Relaxed structures from a DFT study of interstitial H near the interface of orthorhombic Hf0.5Zr0.5O2(100) on amorphous SiO2

They can include metastable forms and reference structures, such as a clean host or a free molecule. Learned potentials proposed many of the starting structures, and made any amorphous part.

A periodic cell (HHf25O174Si37Zr25, charge -1), relaxed in r2SCAN:
262
Lattice="11.3069 0 0 0.0483 11.343 0 0 0 25.8547" pbc="T T T"
O 9.691 7.972 0.028
O 11.207 10.247 0.047
O 6.425 1.161 0.125
O 2.871 6.002 0.159
O 4.932 7.639 0.219
O 0.344 6.758 0.32
O 7.25 8.811 0.296
O 9.324 1.887 0.384
O 4.896 4.15 0.374
O 2.463 10.92 0.378
Zr 9.095 4.049 0.894
Zr 2.434 1.834 0.955
Hf 1.083 4.957 0.953
Hf 3.593 9.313 1.072
Zr 6.889 10.787 1.135
Zr 11.32 8.581 1.202
Hf 5.947 2.816 1.322
Zr 4.645 5.844 1.301
Hf 8.245 7.377 1.421
Hf 10.472 0.577 1.451
O 4.245 1.633 1.803
O 10.923 3.676 1.832
O 6.599 6.182 1.853
O 1.894 8.436 1.886
O 8.799 10.696 1.858
O 2.035 3.405 2.448
O 5.403 10.084 2.358
O 0.954 1.074 2.461
O 7.705 3.341 2.461
O 8.908 5.611 2.593
O 9.948 7.917 2.574
O 6.534 1.036 2.71
O 3.203 5.585 2.667
O 4.19 7.918 2.663
O 11.073 10.208 2.703
O 0.714 6.123 2.941
O 5.291 4.06 3.012
O 3.054 10.705 3.017
O 9.812 1.6 3.139
O 7.537 8.549 3.057
Zr 4.652 0.511 3.576
Zr 0.267 2.848 3.612
Zr 7.079 5.123 3.646
Zr 2.446 7.326 3.62
Zr 9.275 9.688 3.73
Hf 5.684 8.598 3.945
Hf 7.966 1.819 4.018
Hf 3.448 4.068 4.011
Hf 10.315 6.297 4.01
Hf 1.289 10.876 3.975
O 3.517 1.967 4.46
O 10.345 4.233 4.526
O 5.825 6.531 4.482
O 1.269 8.79 4.508
O 8.104 11.101 4.55
O 0.532 1.273 5.035
O 5.088 10.344 5.021
O 7.311 3.561 5.078
O 2.775 5.809 5.132
O 9.597 8.079 5.082
O 1.696 3.55 5.241
O 8.484 5.829 5.233
O 6.194 1.304 5.324
O 3.957 8.088 5.263
O 10.733 10.379 5.279
O 4.694 4.245 5.729
O 0.207 6.515 5.727
O 6.971 8.815 5.705
O 2.487 11.069 5.725
O 9.183 2.017 5.775
Zr 2.333 1.796 6.278
Zr 9.126 4.085 6.302
Zr 4.598 6.349 6.273
Zr 0.097 8.627 6.271
Zr 6.872 10.896 6.285
Hf 10.39 0.63 6.605
Hf 8.145 7.429 6.592
Hf 3.679 9.678 6.605
Hf 5.881 2.883 6.661
Hf 1.389 5.132 6.658
O 6.45 6.228 7.118
O 1.953 8.556 7.137
O 4.162 1.734 7.191
O 10.972 3.975 7.175
O 8.7 10.836 7.185
O 0.844 1.133 7.607
O 7.644 3.439 7.739
O 3.168 5.658 7.71
O 9.912 7.962 7.66
O 5.422 10.241 7.669
O 11.061 10.219 7.834
O 2.018 3.392 7.95
O 8.804 5.694 7.854
O 4.305 7.985 7.871
O 6.553 1.163 7.987
O 7.535 8.563 8.348
O 9.785 1.755 8.441
O 5.258 3.954 8.436
O 0.773 6.268 8.355
O 3.084 10.821 8.385
Zr 6.959 5.233 8.917
Zr 2.526 7.442 8.881
Zr 9.239 9.75 8.89
Zr 4.764 0.65 8.967
Zr 0.195 2.894 8.955
Hf 1.237 10.838 9.145
Hf 10.23 6.439 9.185
Hf 3.44 4.059 9.35
Hf 5.72 8.72 9.293
Hf 7.95 1.943 9.357
O 5.707 6.621 9.695
O 1.227 8.779 9.659
O 10.323 4.37 9.829
O 3.547 1.981 9.999
O 8.302 11.291 9.987
O 0.652 1.223 10.122
O 2.743 5.841 10.275
O 9.625 8.172 10.251
O 5.175 10.477 10.27
O 7.315 3.72 10.432
O 8.425 5.999 10.411
O 10.732 10.399 10.371
O 6.205 1.474 10.647
O 1.615 3.562 10.641
O 3.908 8.224 10.561
O 11.329 6.566 11.031
O 7.036 8.966 10.961
O 4.674 4.314 11.068
O 2.278 10.848 11.136
O 9.181 2.227 11.16
Zr 2.198 1.57 11.522
Zr 9.062 4.302 11.502
Zr 4.474 6.423 11.462
Zr 0.16 8.688 11.455
Hf 10.013 0.433 11.673
Zr 6.766 10.98 11.694
Hf 8.26 7.583 11.844
Hf 1.253 5.286 11.862
Hf 5.924 3.064 12.118
O 6.408 6.404 12.169
O 1.853 8.248 12.31
Hf 3.378 9.528 12.317
O 10.884 4.016 12.527
O 0.284 1.502 12.626
O 8.493 11.13 12.612
O 3.024 5.831 12.857
O 9.91 8.214 12.898
O 3.49 1.005 12.981
O 8.8 5.835 13.007
O 11.007 10.36 12.955
O 5.19 10.404 13.111
O 6.107 1.288 13.16
O 7.465 3.833 13.249
O 4.637 7.771 13.203
O 1.912 3.298 13.279
Si 0.298 2.894 13.421
O 7.316 8.317 13.549
O 4.551 3.438 13.596
Si 6.13 7.271 13.583
Si 4.812 0.521 13.798
O 0.808 5.875 13.791
Si 10.355 9.316 14.026
Si 7.828 5.181 14.154
O 2.723 9.885 14.189
Si 2.286 6.144 14.341
Si 3.176 3.528 14.397
O 6.507 6.052 14.632
O 0.317 8.747 14.837
O 11.06 2.715 14.883
O 9.221 9.651 15.131
O 2.897 4.903 15.195
O 2.544 7.463 15.217
Si 1.889 8.953 15.192
O 4.768 0.68 15.427
O 2.859 2.36 15.484
O 8.714 5.002 15.492
O 0.375 0.313 15.986
Si 11.077 1.788 16.204
Si 4.101 1.839 16.376
O 9.51 7.389 16.445
O 5.051 3.165 16.53
O 9.52 1.596 16.594
Si 9.214 8.983 16.622
Si 9.418 5.8 16.724
O 1.797 9.571 16.712
O 10.815 5.044 17.056
Si 0.558 10.513 17.157
O 0.55 2.655 17.326
O 7.495 3.092 17.303
O 7.781 9.2 17.405
O 10.456 9.707 17.398
Si 6.036 3.603 17.736
Si 8.695 2.186 17.849
O 3.68 1.411 17.887
Si 11.08 3.836 18.121
O 6.09 5.184 18.108
O 8.634 5.596 18.106
O 0.812 0.006 18.514
O 8.073 0.953 18.668
O 9.726 3.119 18.695
Si 7.062 8.957 18.873
O 5.563 2.781 19.044
Si 7.32 5.845 18.974
O 7.29 7.417 19.245
O 5.45 9.103 19.178
O 0.65 4.355 19.345
Si 4.261 1.872 19.353
O 1.28 6.926 19.698
O 7.792 9.974 19.893
Si 8.431 0.087 19.983
Si 0.304 10.968 19.987
O 0.544 9.39 20.079
O 10.057 11.275 20.098
O 4.734 0.567 20.15
O 3.291 2.683 20.384
O 7.445 5.117 20.397
Si 1.139 5.462 20.383
O 3.081 8.761 20.427
Si 1.546 8.259 20.588
Si 4.692 8.827 20.614
O 2.594 5.108 20.948
O 0.978 0.453 21.15
O 5.044 4.433 21.165
O 7.931 0.9 21.252
O 5.201 7.473 21.346
Si 3.555 3.928 21.431
Si 4.699 0.191 21.735
Si 6.553 4.654 21.659
O 0.148 5.559 21.662
O 5.083 9.963 21.704
O 1.064 7.963 22.11
O 7.181 3.283 22.17
O 3.256 0.426 22.356
Si 7.227 1.706 22.436
Si 1.689 0.662 22.573
O 5.735 1.088 22.58
O 6.487 5.779 22.821
Si 0.444 6.64 22.845
Si 5.462 7.035 22.893
O 3.39 3.67 23.026
O 1.398 2.147 23.149
O 4.077 6.7 23.639
O 8.114 1.523 23.746
O 10.395 6.785 23.698
O 1.235 10.925 23.68
O 6.196 8.205 23.756
O 1.616 6.212 23.853
Si 2.517 2.852 24.135
Si 2.822 6.951 24.675
O 3.308 1.722 24.954
O 2.645 8.479 25.169
Si 7.938 1.589 25.346
Si 10.182 6.426 25.285
Si 5.893 8.657 25.263
Si 1.149 11.09 25.273
H 8.23 0.001 25.46
O 1.882 3.583 25.488
O 10.69 4.78 25.51
O 5.204 10.083 25.587
O 7.489 3.241 25.691
O 0.592 1.211 25.791
O 8.632 5.879 25.811

A periodic cell (HHf25O174Si37Zr25, charge +1), relaxed in r2SCAN:
262
Lattice="11.3069 0 0 0.0483 11.343 0 0 0 25.8547" pbc="T T T"
O 9.686 8.002 0.014
O 11.216 10.27 0.053
O 6.748 1.077 0.155
O 9.343 1.864 0.236
O 2.864 6.02 0.163
O 4.907 7.683 0.244
O 0.334 6.776 0.327
O 7.242 8.845 0.26
O 4.876 4.119 0.401
O 2.438 10.973 0.362
Zr 2.499 1.833 0.983
Zr 9.119 4.144 0.958
Hf 1.1 4.981 0.957
Hf 3.559 9.317 1.12
Zr 11.289 8.585 1.221
Zr 4.639 5.846 1.295
Zr 6.812 10.702 1.271
Hf 5.94 2.799 1.359
Hf 8.222 7.405 1.401
Hf 10.388 0.582 1.477
O 8.781 10.725 1.742
O 4.285 1.604 1.777
O 10.927 3.682 1.811
O 6.593 6.194 1.844
O 1.86 8.468 1.901
O 0.914 1.073 2.343
O 7.706 3.317 2.433
O 2.044 3.39 2.441
O 5.318 10.082 2.417
O 8.896 5.609 2.578
O 9.905 7.916 2.574
O 6.488 1.024 2.742
O 3.204 5.577 2.661
O 4.153 7.918 2.674
O 11.011 10.228 2.704
O 0.704 6.121 2.919
O 5.301 4.029 3.001
O 7.483 8.662 2.972
O 3.016 10.752 2.979
O 9.776 1.611 3.1
Zr 0.272 2.851 3.61
Zr 2.425 7.317 3.648
Zr 4.626 0.508 3.654
Zr 7.066 5.119 3.66
Zr 9.257 9.673 3.764
Hf 7.939 1.818 4.041
Hf 3.443 4.078 4.032
Hf 10.313 6.29 4.026
Hf 5.658 8.581 3.981
Hf 1.268 10.865 3.966
O 3.509 1.988 4.441
O 10.344 4.228 4.498
O 5.827 6.528 4.465
O 1.255 8.801 4.496
O 8.093 11.104 4.526
O 0.526 1.266 4.978
O 5.07 10.332 5.038
O 7.295 3.558 5.067
O 2.763 5.808 5.13
O 9.579 8.079 5.071
O 1.685 3.548 5.227
O 8.485 5.821 5.221
O 6.182 1.293 5.332
O 3.948 8.077 5.271
O 10.721 10.375 5.283
O 4.691 4.249 5.718
O 0.209 6.521 5.704
O 6.979 8.812 5.67
O 2.493 11.076 5.688
O 9.179 2.014 5.75
Zr 2.317 1.795 6.288
Zr 9.113 4.08 6.316
Zr 4.581 6.345 6.307
Zr 0.083 8.63 6.293
Zr 6.86 10.889 6.312
Hf 10.367 0.626 6.618
Hf 8.13 7.421 6.611
Hf 3.655 9.68 6.629
Hf 5.862 2.881 6.681
Hf 1.375 5.129 6.672
O 6.441 6.225 7.105
O 1.936 8.561 7.131
O 4.145 1.731 7.177
O 10.958 3.976 7.158
O 8.69 10.831 7.172
O 0.83 1.128 7.58
O 7.635 3.432 7.727
O 3.156 5.654 7.706
O 9.903 7.951 7.65
O 5.412 10.232 7.67
O 11.041 10.219 7.84
O 2.001 3.39 7.94
O 8.789 5.69 7.85
O 4.287 7.98 7.87
O 6.538 1.159 7.982
O 0.76 6.267 8.342
O 7.52 8.563 8.325
O 9.772 1.752 8.42
O 5.244 3.949 8.426
O 3.067 10.823 8.37
Zr 6.951 5.223 8.934
Zr 2.515 7.437 8.901
Zr 9.223 9.743 8.909
Zr 4.757 0.646 8.983
Zr 0.183 2.89 8.963
Hf 10.22 6.428 9.197
Hf 1.226 10.828 9.159
Hf 5.709 8.71 9.307
Hf 7.942 1.934 9.369
Hf 3.427 4.044 9.368
O 5.702 6.613 9.685
O 1.212 8.773 9.652
O 10.312 4.362 9.821
O 3.534 1.974 9.99
O 8.285 11.283 9.969
O 0.64 1.22 10.111
O 9.615 8.165 10.244
O 2.731 5.833 10.271
O 5.155 10.469 10.271
O 7.308 3.712 10.426
O 8.419 5.989 10.412
O 10.72 10.393 10.379
O 3.9 8.212 10.548
O 6.193 1.464 10.641
O 1.608 3.554 10.635
O 7.035 8.961 10.94
O 11.32 6.558 11.026
O 4.667 4.306 11.059
O 2.264 10.843 11.129
O 9.175 2.216 11.151
Zr 2.189 1.56 11.531
Zr 9.05 4.295 11.515
Zr 4.461 6.415 11.468
Zr 0.151 8.681 11.468
Hf 10.015 0.425 11.69
Zr 6.754 10.971 11.701
Hf 1.242 5.28 11.873
Hf 8.252 7.576 11.853
Hf 5.915 3.059 12.135
O 6.396 6.404 12.164
O 1.851 8.236 12.295
Hf 3.372 9.524 12.328
O 10.877 4.006 12.523
O 0.284 1.497 12.625
O 8.482 11.12 12.603
O 3.018 5.822 12.856
O 9.903 8.208 12.899
O 3.491 0.993 12.971
O 8.791 5.83 13.01
O 10.998 10.35 12.964
O 5.189 10.398 13.112
O 6.104 1.281 13.156
O 7.461 3.833 13.246
O 4.625 7.772 13.192
O 1.907 3.293 13.275
Si 0.293 2.889 13.426
O 7.302 8.321 13.535
O 4.544 3.435 13.593
Si 6.118 7.271 13.581
Si 4.811 0.515 13.803
O 0.804 5.871 13.791
Si 10.35 9.303 14.039
Si 7.822 5.18 14.166
O 2.712 9.88 14.181
Si 2.283 6.138 14.346
Si 3.17 3.522 14.401
O 6.497 6.054 14.627
O 0.318 8.73 14.834
O 11.055 2.708 14.884
O 9.217 9.631 15.144
O 2.891 4.896 15.197
O 2.551 7.459 15.209
Si 1.888 8.943 15.194
O 4.771 0.68 15.426
O 2.861 2.352 15.481
O 8.7 5.002 15.504
O 0.373 0.303 15.98
Si 11.075 1.778 16.206
Si 4.103 1.839 16.378
O 5.05 3.167 16.544
O 9.523 7.375 16.457
O 9.518 1.588 16.595
Si 9.224 8.966 16.64
Si 9.416 5.789 16.74
O 1.804 9.564 16.709
O 10.811 5.026 17.06
Si 0.565 10.507 17.151
O 0.553 2.64 17.327
O 7.497 3.092 17.311
O 7.799 9.172 17.438
O 10.467 9.7 17.407
Si 8.697 2.181 17.848
Si 6.039 3.598 17.752
O 3.676 1.4 17.884
Si 11.085 3.821 18.124
O 8.639 5.592 18.129
O 6.097 5.172 18.158
O 0.882 11.342 18.506
O 8.069 0.945 18.664
O 9.732 3.103 18.703
Si 7.084 8.938 18.904
Si 7.336 5.83 19.016
O 5.567 2.76 19.053
O 5.469 9.095 19.194
Si 4.259 1.861 19.343
O 0.662 4.343 19.345
O 7.304 7.402 19.307
O 1.266 6.93 19.695
O 7.806 9.973 19.919
Si 8.446 0.086 19.972
Si 0.316 10.98 19.973
O 4.719 0.552 20.15
O 0.544 9.406 20.116
O 10.073 11.297 20.097
O 3.289 2.676 20.379
O 7.471 5.089 20.441
Si 1.155 5.459 20.368
O 3.08 8.761 20.414
Si 1.547 8.26 20.582
Si 4.688 8.818 20.61
O 2.627 5.125 20.919
O 0.998 0.492 21.128
O 7.97 0.921 21.248
O 5.078 4.383 21.199
Si 3.567 3.928 21.403
O 5.181 7.462 21.354
Si 4.705 0.182 21.726
Si 6.576 4.643 21.705
O 0.182 5.537 21.668
O 5.058 9.952 21.718
O 1.089 7.953 22.113
O 7.21 3.285 22.287
O 3.279 0.465 22.387
Si 7.239 1.688 22.425
Si 1.707 0.656 22.544
O 5.755 1.071 22.572
Si 0.453 6.636 22.833
O 6.472 5.787 22.853
Si 5.445 7.043 22.898
O 3.362 3.67 23.003
O 1.383 2.1 23.242
O 1.237 10.877 23.622
O 4.064 6.722 23.666
O 10.397 6.794 23.684
O 8.112 1.417 23.772
O 6.153 8.239 23.759
O 1.599 6.217 23.879
Si 2.565 2.858 24.144
Si 2.8 6.979 24.678
H 0.29 1.799 24.884
O 3.373 1.752 24.978
O 2.606 8.511 25.186
Si 1.179 10.981 25.208
Si 7.939 1.91 25.272
Si 10.191 6.453 25.268
Si 5.856 8.695 25.261
O 1.866 3.551 25.496
O 10.692 4.796 25.512
O 0.559 1.215 25.614
O 7.459 3.412 25.651
O 5.191 10.126 25.651
O 8.648 5.908 25.816

A periodic cell (HHf25O174Si37Zr25, charge -1), relaxed in r2SCAN:
262
Lattice="11.3069 0 0 0.0483 11.343 0 0 0 25.8547" pbc="T T T"
O 9.734 7.916 0.004
O 11.262 10.165 0.049
O 2.904 6.005 0.124
O 6.757 0.987 0.211
O 4.942 7.603 0.201
O 9.328 1.843 0.258
O 7.297 8.751 0.266
O 4.847 4.074 0.38
O 0.179 6.399 0.356
O 2.508 10.905 0.351
Zr 2.397 1.823 0.941
Zr 9.126 4.046 0.944
Hf 3.582 9.274 1.079
Zr 11.297 8.449 1.174
Hf 1.406 5.057 1.319
Zr 4.672 5.797 1.284
Zr 6.864 10.572 1.324
Hf 10.492 0.565 1.407
Hf 5.898 2.74 1.363
Hf 8.234 7.293 1.531
O 11.051 3.758 1.689
O 8.852 10.772 1.727
O 4.224 1.563 1.77
O 6.597 6.146 1.791
O 1.899 8.318 1.821
O 0.941 1.069 2.441
O 7.668 3.281 2.422
O 5.25 10.045 2.38
O 2.075 3.334 2.503
O 9.065 5.427 2.491
O 3.083 5.539 2.566
O 9.937 7.929 2.602
O 4.197 7.831 2.67
O 11.083 10.193 2.655
O 6.46 0.98 2.78
O 5.242 4.079 2.948
O 7.466 8.951 2.872
O 0.7 6.172 3.003
O 2.984 10.661 3.005
O 9.802 1.663 3.057
Zr 4.577 0.456 3.606
Zr 0.22 2.855 3.594
Zr 7.143 5.197 3.624
Zr 2.439 7.359 3.672
Zr 9.296 9.739 3.688
Hf 7.933 1.834 4.021
Hf 3.478 4.05 4.034
Hf 10.177 6.334 4.022
Hf 5.716 8.522 3.96
Hf 1.249 10.893 3.976
O 3.535 1.982 4.466
O 10.364 4.222 4.524
O 5.76 6.5 4.503
O 1.262 8.812 4.492
O 8.153 11.137 4.553
O 0.522 1.299 5.021
O 5.104 10.317 5.017
O 7.309 3.56 5.095
O 2.784 5.804 5.09
O 9.552 8.145 5.088
O 1.7 3.555 5.249
O 8.536 5.787 5.309
O 3.925 8.099 5.262
O 10.754 10.4 5.266
O 6.206 1.293 5.358
O 9.195 2.011 5.745
O 4.681 4.23 5.742
O 0.188 6.548 5.717
O 6.973 8.794 5.672
O 2.513 11.097 5.694
Zr 2.329 1.814 6.284
Zr 9.127 4.052 6.322
Zr 4.595 6.346 6.274
Zr 0.081 8.629 6.265
Zr 6.878 10.886 6.276
Hf 10.385 0.635 6.605
Hf 1.361 5.149 6.633
Hf 8.145 7.425 6.6
Hf 3.675 9.689 6.602
Hf 5.894 2.885 6.663
O 6.451 6.229 7.123
O 1.939 8.576 7.13
O 4.158 1.743 7.196
O 10.978 3.986 7.181
O 8.701 10.839 7.184
O 0.842 1.133 7.597
O 3.139 5.669 7.69
O 9.908 7.963 7.663
O 5.421 10.247 7.661
O 7.644 3.438 7.76
O 11.052 10.224 7.834
O 8.794 5.698 7.886
O 4.295 7.996 7.872
O 6.554 1.165 8.001
O 2.013 3.396 7.955
O 7.527 8.579 8.336
O 9.781 1.771 8.43
O 5.254 3.971 8.437
O 0.762 6.277 8.351
O 3.08 10.828 8.378
Zr 6.956 5.239 8.926
Zr 2.516 7.444 8.871
Zr 9.236 9.754 8.893
Zr 4.762 0.658 8.962
Zr 0.196 2.903 8.959
Hf 1.234 10.84 9.141
Hf 10.226 6.442 9.192
Hf 3.437 4.063 9.343
Hf 5.713 8.727 9.291
Hf 7.947 1.95 9.366
O 5.708 6.635 9.699
O 1.224 8.783 9.659
O 10.325 4.375 9.841
O 3.549 1.99 10.001
O 8.311 11.298 9.995
O 0.654 1.227 10.114
O 2.742 5.846 10.268
O 9.619 8.179 10.255
O 5.172 10.482 10.269
O 7.312 3.725 10.444
O 8.425 6.003 10.431
O 10.733 10.403 10.374
O 1.614 3.566 10.646
O 3.903 8.23 10.561
O 6.205 1.478 10.655
O 11.33 6.574 11.036
O 7.035 8.972 10.959
O 4.671 4.32 11.069
O 2.28 10.855 11.132
O 9.182 2.232 11.165
Zr 2.197 1.575 11.518
Zr 9.059 4.309 11.514
Zr 4.472 6.428 11.459
Zr 0.158 8.693 11.456
Hf 10.006 0.435 11.676
Zr 6.762 10.985 11.696
Hf 1.25 5.29 11.862
Hf 8.257 7.589 11.85
Hf 5.921 3.072 12.121
O 6.406 6.407 12.175
O 1.85 8.258 12.315
Hf 3.379 9.532 12.309
O 10.882 4.023 12.534
O 0.284 1.506 12.622
O 8.487 11.134 12.62
O 3.021 5.837 12.854
O 9.911 8.217 12.903
O 3.488 1.018 12.983
O 8.799 5.842 13.024
O 11.002 10.365 12.962
O 5.186 10.413 13.11
O 6.104 1.296 13.165
O 4.633 7.777 13.201
O 1.908 3.304 13.285
O 7.461 3.839 13.257
Si 0.295 2.896 13.421
O 4.55 3.449 13.601
Si 6.125 7.276 13.585
O 7.31 8.325 13.553
Si 4.809 0.53 13.799
O 0.808 5.885 13.792
Si 10.357 9.316 14.031
Si 7.822 5.186 14.165
O 2.727 9.896 14.185
Si 2.287 6.153 14.339
Si 3.175 3.538 14.398
O 6.501 6.061 14.639
O 0.323 8.755 14.843
O 11.048 2.709 14.88
O 9.225 9.634 15.146
O 2.897 4.914 15.195
O 2.55 7.471 15.213
Si 1.898 8.961 15.188
O 4.764 0.687 15.43
O 2.862 2.375 15.491
O 8.697 5 15.511
O 0.372 0.308 15.977
Si 11.075 1.782 16.2
Si 4.101 1.848 16.379
O 5.063 3.165 16.548
O 9.535 7.373 16.466
O 9.521 1.589 16.608
Si 9.239 8.966 16.636
Si 9.419 5.785 16.74
O 1.814 9.579 16.71
O 10.815 5.025 17.061
Si 0.572 10.517 17.153
O 0.558 2.643 17.32
O 7.503 3.083 17.342
O 7.813 9.167 17.437
O 10.476 9.703 17.407
Si 6.04 3.592 17.763
O 3.667 1.419 17.888
Si 8.708 2.175 17.871
Si 11.096 3.821 18.125
O 8.646 5.582 18.131
O 6.1 5.171 18.151
O 0.828 0.025 18.502
O 8.088 0.94 18.692
O 9.748 3.101 18.715
Si 7.104 8.927 18.904
Si 7.34 5.816 19.016
O 5.556 2.764 19.063
O 5.492 9.092 19.185
O 0.681 4.343 19.338
O 7.322 7.389 19.305
Si 4.241 1.869 19.358
O 1.287 6.927 19.662
O 7.83 9.953 19.922
Si 8.464 0.069 19.997
O 0.58 9.4 20.047
Si 0.338 10.979 19.977
O 4.697 0.55 20.146
O 10.089 11.272 20.106
O 3.277 2.682 20.395
O 7.461 5.053 20.427
Si 1.179 5.465 20.357
O 3.11 8.74 20.383
Si 1.572 8.259 20.547
Si 4.713 8.813 20.606
O 2.656 5.137 20.891
O 1.012 0.458 21.145
O 5.081 4.339 21.243
O 7.98 0.882 21.277
O 5.225 7.458 21.335
Si 3.552 3.927 21.44
O 0.196 5.56 21.644
Si 4.683 0.183 21.731
Si 6.589 4.603 21.711
O 5.062 9.954 21.707
O 1.1 7.974 22.073
O 7.247 3.252 22.277
O 3.266 0.463 22.389
Si 7.245 1.657 22.454
Si 1.69 0.67 22.586
O 5.743 1.077 22.554
O 6.512 5.768 22.833
Si 0.46 6.668 22.811
Si 5.479 7.021 22.883
O 3.299 3.72 23.028
O 1.358 2.143 23.173
O 4.084 6.676 23.605
O 10.408 6.851 23.649
O 6.191 8.203 23.742
O 1.253 10.896 23.661
O 8.079 1.357 23.804
O 1.605 6.223 23.839
Si 2.447 2.911 24.16
Si 2.833 6.943 24.636
H 11.183 4.176 24.825
O 3.289 1.806 24.964
O 10.307 4.567 24.962
O 2.638 8.463 25.131
Si 10.115 6.364 25.196
Si 7.915 1.842 25.317
Si 5.921 8.623 25.267
Si 1.18 11.017 25.261
O 1.753 3.641 25.488
O 5.242 10.046 25.641
O 7.391 3.336 25.66
O 0.607 1.151 25.753
O 8.649 5.845 25.848
